Relaxed structures: I4/mcm Ta2B(001) on Fd-3m C(100)

1 cell of Ta2B(001) on 5 of C(100), with [100] along [01-3]; the film is strained by −2.5% and −2.5% in the plane and +2.1% along its normal. The learned potential PET-MAD placed the film on the substrate, for up to three pairs of terminations. DFT then relaxed up to 6 Å on each side of the interface, with the rest of the substrate held and the rest of the film rigid, and the same atoms of each slab alone.

The interface (10 B, 80 C, 10 H and 20 Ta atoms), relaxed in r2SCAN+rVV10:
120
Lattice="2.5165 5.0329 0 -5.0329 2.5165 0 0 0 40.32" pbc="T T F"
H -0.246 1.26 6.906
H -2.762 3.776 6.906
H -0.246 3.776 6.906
H -2.762 6.292 6.906
H -0.246 6.293 6.906
H -1.362 1.256 7.671
H -3.878 3.772 7.671
H -1.362 3.772 7.671
H 1.154 3.772 7.671
H -1.362 6.288 7.671
C -2.368 1.259 7.923
C 0.148 1.259 7.923
C -2.368 3.776 7.923
C 0.148 3.776 7.923
C -2.368 6.292 7.923
C -2.522 2.517 8.758
C -0.005 2.517 8.758
C -2.522 5.034 8.758
C -0.005 5.033 8.758
C 2.511 5.034 8.758
C -3.776 2.517 9.657
C -1.26 2.517 9.657
C 1.256 2.517 9.657
C -1.26 5.033 9.657
C 1.256 5.033 9.657
C -1.258 1.258 10.54
C -3.774 3.774 10.54
C -1.258 3.775 10.54
C 1.259 3.775 10.54
C -1.258 6.291 10.54
C -2.517 1.258 11.428
C 0 1.258 11.428
C -2.517 3.774 11.428
C 0 3.774 11.428
C -2.517 6.291 11.428
C 0 0 12.314
C -2.517 2.517 12.314
C 0 2.517 12.314
C -2.517 5.033 12.314
C 0 5.033 12.314
C -3.775 2.517 13.204
C -1.258 2.517 13.204
C 1.258 2.517 13.204
C -1.258 5.033 13.204
C 1.258 5.033 13.204
C -1.258 1.258 14.094
C -3.775 3.775 14.094
C -1.258 3.775 14.094
C 1.258 3.775 14.094
C -1.258 6.291 14.094
C -2.516 1.258 14.983
C 0 1.258 14.983
C -2.517 3.775 14.983
C 0 3.775 14.983
C -2.517 6.291 14.983
C 0 0 15.873
C -2.517 2.517 15.873
C 0 2.517 15.873
C -2.517 5.033 15.873
C 0 5.033 15.873
C -3.775 2.517 16.763
C -1.258 2.517 16.763
C 1.258 2.517 16.763
C -1.258 5.033 16.763
C 1.258 5.033 16.763
C -1.26 1.26 17.643
C -3.773 3.768 17.655
C -1.26 3.774 17.655
C 1.259 3.77 17.654
C -1.259 6.301 17.652
C -0.002 1.234 18.536
C -2.515 1.283 18.527
C 0 3.771 18.528
C -2.521 3.782 18.565
C -2.515 6.284 18.564
C 0.007 2.466 19.397
C 0 5.074 19.365
C -2.512 2.536 19.457
C -2.518 5.038 19.473
C -2.523 7.532 19.459
C -1.22 2.508 20.341
C -1.203 5.044 20.305
C 1.201 5.044 20.309
C -3.77 2.506 20.406
C 1.214 2.504 20.361
C -0.846 3.796 21.117
C 0.834 3.81 21.133
C -1.27 1.25 21.195
C -1.22 6.248 21.239
C -3.763 3.792 21.276
Ta -2.227 2.926 22.854
Ta -0.156 5.028 22.883
Ta -2.986 5.575 22.908
Ta -0.057 0.902 23.002
B -0.105 2.959 24.022
B -1.364 6.772 24.21
Ta -1.765 1.731 25.374
Ta -3.875 3.848 25.413
Ta 1.539 4.217 25.393
Ta -1.347 4.636 25.369
B -1.371 6.748 26.539
B -0.116 2.979 26.694
Ta -2.225 2.975 27.847
Ta -0.109 5.089 27.849
Ta -0.12 0.864 27.851
Ta -3.03 5.483 27.855
B -0.112 2.975 29.046
B -1.37 6.75 29.044
Ta -1.796 1.738 30.326
Ta -3.906 3.808 30.327
Ta 1.572 4.216 30.326
Ta -1.352 4.66 30.326
B -0.111 2.975 31.61
B -1.369 6.75 31.61
Ta -0.091 0.886 32.81
Ta -2.202 2.958 32.809
Ta -0.129 5.066 32.808
Ta -3.054 5.512 32.809
B -0.111 2.977 33.485
B -1.368 6.748 33.484

The strained slab of I4/mcm Ta2B(001) alone (10 B and 20 Ta atoms), relaxed in r2SCAN+rVV10:
30
Lattice="2.5165 5.0329 0 -5.0329 2.5165 0 0 0 24" pbc="T T F"
Ta -0.104 0.676 6.727
Ta -2.193 2.783 6.727
Ta -0.085 4.872 6.727
Ta -3.03 5.282 6.727
B -0.095 2.774 7.882
B -1.353 6.549 7.873
Ta -1.778 1.528 9.175
Ta -3.882 3.607 9.175
Ta 1.589 4.02 9.175
Ta -1.341 4.457 9.175
B -0.095 2.774 10.385
B -1.353 6.549 10.393
Ta -0.106 0.674 11.639
Ta -2.195 2.786 11.639
Ta -0.083 4.874 11.639
Ta -3.027 5.279 11.639
B -0.095 2.773 12.834
B -1.353 6.548 12.832
Ta -1.779 1.536 14.114
Ta -3.888 3.607 14.116
Ta 1.589 4.014 14.114
Ta -1.335 4.459 14.114
B -0.093 2.773 15.398
B -1.351 6.549 15.398
Ta -0.073 0.685 16.599
Ta -2.184 2.756 16.597
Ta -0.111 4.865 16.597
Ta -3.037 5.311 16.597
B -0.094 2.775 17.274
B -1.35 6.546 17.272

The interface (10 B, 80 C, 10 H and 20 Ta atoms), relaxed in r2SCAN+rVV10:
120
Lattice="2.5165 5.0329 0 -5.0329 2.5165 0 0 0 40.32" pbc="T T F"
H -0.246 1.26 6.81
H -2.762 3.776 6.81
H -0.246 3.776 6.81
H -2.762 6.292 6.81
H -0.246 6.293 6.81
H -1.362 1.256 7.575
H -3.878 3.772 7.575
H -1.362 3.772 7.575
H 1.154 3.772 7.575
H -1.362 6.288 7.575
C -2.368 1.259 7.827
C 0.148 1.259 7.827
C -2.368 3.776 7.827
C 0.148 3.776 7.827
C -2.368 6.292 7.827
C -2.522 2.517 8.662
C -0.005 2.517 8.662
C -2.522 5.034 8.662
C -0.005 5.033 8.662
C 2.511 5.034 8.662
C -3.776 2.517 9.561
C -1.26 2.517 9.561
C 1.256 2.517 9.561
C -1.26 5.033 9.561
C 1.256 5.033 9.561
C -1.258 1.258 10.444
C -3.774 3.774 10.444
C -1.258 3.775 10.444
C 1.259 3.775 10.444
C -1.258 6.291 10.444
C -2.517 1.258 11.332
C 0 1.258 11.332
C -2.517 3.774 11.332
C 0 3.774 11.332
C -2.517 6.291 11.332
C 0 0 12.218
C -2.517 2.517 12.218
C 0 2.517 12.218
C -2.517 5.033 12.218
C 0 5.033 12.218
C -3.775 2.517 13.107
C -1.258 2.517 13.107
C 1.258 2.517 13.107
C -1.258 5.033 13.107
C 1.258 5.033 13.107
C -1.258 1.258 13.997
C -3.775 3.775 13.997
C -1.258 3.775 13.997
C 1.258 3.775 13.997
C -1.258 6.291 13.997
C -2.516 1.258 14.887
C 0 1.258 14.887
C -2.517 3.775 14.887
C 0 3.775 14.887
C -2.517 6.291 14.887
C 0 0 15.776
C -2.517 2.517 15.776
C 0 2.517 15.776
C -2.517 5.033 15.776
C 0 5.033 15.776
C -3.775 2.517 16.666
C -1.258 2.517 16.666
C 1.258 2.517 16.666
C -1.258 5.033 16.666
C 1.258 5.033 16.666
C -1.256 1.259 17.557
C -3.776 3.777 17.554
C -1.26 3.775 17.552
C 1.259 3.773 17.555
C -1.262 6.29 17.556
C -2.517 1.26 18.443
C -2.519 3.778 18.445
C 0.001 3.771 18.444
C 0.003 1.257 18.454
C -2.519 6.29 18.454
C -2.516 2.528 19.32
C 0.002 2.516 19.34
C -2.52 5.032 19.342
C 0 5.023 19.318
C 2.515 5.032 19.337
C -3.771 2.524 20.243
C -1.263 2.526 20.24
C -1.252 5.024 20.24
C 1.254 5.024 20.244
C 1.257 2.515 20.291
C -1.297 1.262 21.064
C -3.712 3.759 21.132
C -1.26 3.775 21.108
C 1.193 3.788 21.132
C -1.221 6.288 21.064
B -0.001 6.291 22.188
Ta -0.34 1.27 23.022
Ta -2.568 3.455 23.027
Ta 0.05 4.094 23.027
Ta -2.178 6.278 23.022
B -0.001 6.291 24.012
B 1.257 2.516 24.381
Ta -0.899 2.5 25.522
Ta -3.754 2.891 25.531
Ta 1.236 4.657 25.53
Ta -1.619 5.048 25.522
B 1.258 2.516 26.612
B -0.001 6.291 26.864
Ta -0.42 1.261 28.002
Ta -2.52 3.354 28.002
Ta 0.003 4.195 28.002
Ta -2.098 6.287 28.003
B -0.003 6.29 29.138
B 1.256 2.515 29.293
Ta -0.859 2.485 30.488
Ta -3.745 2.917 30.486
Ta 1.227 4.632 30.487
Ta -1.66 5.061 30.487
B 1.255 2.516 31.628
B -0.003 6.291 31.822
Ta -2.55 3.389 32.949
Ta 0.031 4.161 32.95
Ta -2.131 6.261 32.949
Ta -0.387 1.292 32.952
B -0.003 6.29 33.595

The strained slab of I4/mcm Ta2B(001) alone (10 B and 20 Ta atoms), relaxed in r2SCAN+rVV10:
30
Lattice="2.5165 5.0329 0 -5.0329 2.5165 0 0 0 25.6" pbc="T T F"
B -0.001 6.289 7.167
Ta -0.376 1.294 7.864
Ta -2.556 3.397 7.864
Ta 0.037 4.147 7.864
Ta -2.143 6.25 7.864
B -0.001 6.289 8.955
B 1.257 2.514 9.259
Ta -0.894 2.495 10.337
Ta -3.757 2.88 10.337
Ta 1.238 4.665 10.337
Ta -1.625 5.049 10.337
B 1.257 2.514 11.384
B -0.001 6.289 11.688
Ta -0.421 1.259 12.801
Ta -2.521 3.352 12.801
Ta 0.002 4.193 12.8
Ta -2.098 6.285 12.801
B -0.003 6.288 13.937
B 1.256 2.513 14.091
Ta -0.859 2.483 15.287
Ta -3.746 2.915 15.285
Ta 1.226 4.63 15.286
Ta -1.661 5.059 15.286
B 1.254 2.514 16.427
B -0.003 6.29 16.621
Ta -2.551 3.387 17.747
Ta 0.031 4.159 17.748
Ta -2.131 6.259 17.747
Ta -0.387 1.29 17.751
B -0.004 6.288 18.393

The interface (10 B, 80 C, 10 H and 20 Ta atoms), relaxed in r2SCAN+rVV10:
120
Lattice="2.5165 5.0329 0 -5.0329 2.5165 0 0 0 40.32" pbc="T T F"
H -0.246 1.26 7.091
H -2.762 3.776 7.091
H -0.246 3.776 7.091
H -2.762 6.292 7.091
H -0.246 6.293 7.091
H -1.362 1.256 7.856
H -3.878 3.772 7.856
H -1.362 3.772 7.856
H 1.154 3.772 7.856
H -1.362 6.288 7.856
C -2.368 1.259 8.108
C 0.148 1.259 8.108
C -2.368 3.776 8.108
C 0.148 3.776 8.108
C -2.368 6.292 8.108
C -2.522 2.517 8.943
C -0.005 2.517 8.943
C -2.522 5.034 8.943
C -0.005 5.033 8.943
C 2.511 5.034 8.943
C -3.776 2.517 9.842
C -1.26 2.517 9.842
C 1.256 2.517 9.842
C -1.26 5.033 9.842
C 1.256 5.033 9.842
C -1.258 1.258 10.725
C -3.774 3.774 10.725
C -1.258 3.775 10.725
C 1.259 3.775 10.725
C -1.258 6.291 10.725
C -2.517 1.258 11.613
C 0 1.258 11.613
C -2.517 3.774 11.613
C 0 3.774 11.613
C -2.517 6.291 11.613
C 0 0 12.499
C -2.517 2.517 12.499
C 0 2.517 12.499
C -2.517 5.033 12.499
C 0 5.033 12.499
C -3.775 2.517 13.389
C -1.258 2.517 13.389
C 1.258 2.517 13.389
C -1.258 5.033 13.389
C 1.258 5.033 13.389
C -1.258 1.258 14.278
C -3.775 3.775 14.278
C -1.258 3.775 14.278
C 1.258 3.775 14.278
C -1.258 6.291 14.278
C -2.516 1.258 15.168
C 0 1.258 15.168
C -2.517 3.775 15.168
C 0 3.775 15.168
C -2.517 6.291 15.168
C 0 0 16.058
C -2.517 2.517 16.058
C 0 2.517 16.058
C -2.517 5.033 16.058
C 0 5.033 16.058
C -3.775 2.517 16.948
C -1.258 2.517 16.948
C 1.258 2.517 16.948
C -1.258 5.033 16.948
C 1.258 5.033 16.948
C -1.26 1.252 17.839
C -3.777 3.778 17.835
C -1.256 3.771 17.829
C 1.259 3.779 17.836
C -1.258 6.293 17.828
C -0.006 1.263 18.744
C -2.513 3.776 18.702
C 0 3.763 18.737
C -2.512 6.314 18.714
C -0.004 6.271 18.72
C 0.006 0.021 19.639
C -2.515 2.495 19.566
C -0.01 4.996 19.63
C -2.499 5.071 19.56
C -0.007 2.511 19.653
C -3.737 2.513 20.51
C -1.308 2.505 20.527
C -3.716 5.046 20.478
C -1.299 5.037 20.506
C 1.251 5.028 20.565
C -3.344 3.771 21.32
C -1.225 6.293 21.344
C -1.362 1.263 21.392
C -1.606 3.771 21.351
C 1.302 3.768 21.44
B 1.134 2.448 22.352
B -0.082 6.265 22.497
Ta -0.098 4.064 23.323
Ta -0.514 1.233 23.423
Ta -2.629 3.406 23.447
Ta -2.211 6.252 23.367
B -0.107 6.245 24.404
B 1.155 2.499 24.764
Ta -0.987 2.463 25.876
Ta -3.858 2.866 25.889
Ta 1.119 4.613 25.862
Ta -1.741 5.013 25.866
B 1.158 2.482 26.997
B -0.104 6.256 27.184
Ta -0.522 1.23 28.359
Ta -2.621 3.321 28.36
Ta -0.099 4.164 28.359
Ta -2.198 6.256 28.359
B 1.157 2.482 29.579
B -0.102 6.257 29.58
Ta -0.931 2.457 30.837
Ta -3.851 2.912 30.838
Ta 1.129 4.572 30.838
Ta -1.788 5.027 30.838
B 1.158 2.482 32.091
B -0.1 6.256 32.09
Ta -0.524 1.239 33.264
Ta -2.627 3.318 33.263
Ta -0.092 4.166 33.264
Ta -2.193 6.249 33.262

The strained slab of I4/mcm Ta2B(001) alone (10 B and 20 Ta atoms), relaxed in r2SCAN+rVV10:
30
Lattice="2.5165 5.0329 0 -5.0329 2.5165 0 0 0 24" pbc="T T F"
B 1.119 2.534 6.729
B -0.139 6.308 6.728
Ta -0.558 1.274 7.428
Ta -2.655 3.373 7.428
Ta -0.14 4.211 7.428
Ta -2.236 6.309 7.428
B 1.119 2.534 8.615
B -0.139 6.308 8.616
Ta -0.978 2.534 9.903
Ta -3.914 2.953 9.903
Ta 1.119 4.63 9.903
Ta -1.817 5.05 9.903
B 1.119 2.534 11.149
B -0.139 6.308 11.147
Ta -0.559 1.279 12.37
Ta -2.658 3.37 12.371
Ta -0.136 4.213 12.371
Ta -2.235 6.305 12.371
B 1.12 2.531 13.591
B -0.139 6.306 13.592
Ta -0.969 2.506 14.849
Ta -3.888 2.961 14.849
Ta -1.825 5.077 14.849
Ta 1.092 4.621 14.85
B 1.121 2.531 16.103
B -0.137 6.306 16.102
Ta -0.561 1.288 17.275
Ta -2.664 3.367 17.275
Ta -0.129 4.215 17.275
Ta -2.23 6.299 17.274
